Relaxed structures from a DFT study of the aqueous cleavage of the Si-Cl bond of Si(SiH3)3-Cl (a cluster model of silicon after a halogen's etch) by water (helped by NH4⁺); 3 further explicit waters

They can include metastable forms and fragments. Learned potentials proposed many of the starting structures.

The reactants' complex (1 Cl, 21 H, 1 N, 4 O and 4 Si atoms, charge +1, singlet), relaxed in B3LYP-D4 in a continuum of water:
31
pbc="F F F"
Si -2.801 -1.326 0.367
Si -0.684 -2.257 -0.043
Si 1.08 -1.38 1.232
Si -0.175 -2.589 -2.314
Cl -0.792 -4.256 0.777
O -0.599 0.329 -1.204
N 2.177 2.672 -0.083
O -0.521 2.325 0.666
O 1.936 0.819 -2.178
O -0.917 1.32 3.167
H -2.687 -0.122 1.228
H -3.66 -2.32 1.064
H -3.459 -0.943 -0.908
H 0.741 -1.515 2.673
H 1.373 0.04 0.936
H 2.298 -2.19 0.961
H -1.114 -1.839 -3.186
H 1.211 -2.135 -2.599
H -0.272 -4.036 -2.641
H -0.672 1.975 1.581
H -0.64 1.06 -0.537
H 2.238 1.994 -0.882
H 2.419 3.617 -0.4
H 1.195 2.653 0.278
H 2.824 2.391 0.661
H -1.144 3.06 0.557
H -1.288 0.535 -1.853
H 2.452 0.002 -2.107
H 1.022 0.567 -1.899
H -0.091 1.034 3.589
H -1.45 0.512 3.1

The products' complex (1 Cl, 21 H, 1 N, 4 O and 4 Si atoms, charge +1, singlet), relaxed in B3LYP-D4 in a continuum of water:
31
pbc="F F F"
Si -0.877 2.073 1.337
Si -1.35 1.148 -0.775
Si 0.071 2.129 -2.37
Si -3.605 1.525 -1.333
Cl -1.412 -2.07 1.778
O -1.025 -0.511 -0.797
N 1.545 -1.036 2.485
O 2.761 -0.002 0.083
O 0.865 -3.633 0.265
O 1.245 -1.633 -1.269
H -1.842 1.623 2.374
H -0.956 3.555 1.229
H 0.496 1.703 1.77
H -0.074 1.466 -3.693
H -0.281 3.566 -2.507
H 1.491 2.023 -1.94
H -3.91 1.01 -2.694
H -3.884 2.986 -1.301
H -4.503 0.847 -0.36
H 2.56 0.918 -0.159
H -1.259 -1.029 0.024
H 2.079 -1.865 2.77
H 1.549 -0.355 3.252
H 1.986 -0.615 1.642
H 0.561 -1.319 2.275
H 3.726 -0.088 0.007
H 1.906 -1.024 -0.799
H 0.562 -4.432 -0.196
H 0.084 -3.31 0.775
H 0.344 -1.163 -1.18
H 1.149 -2.486 -0.69
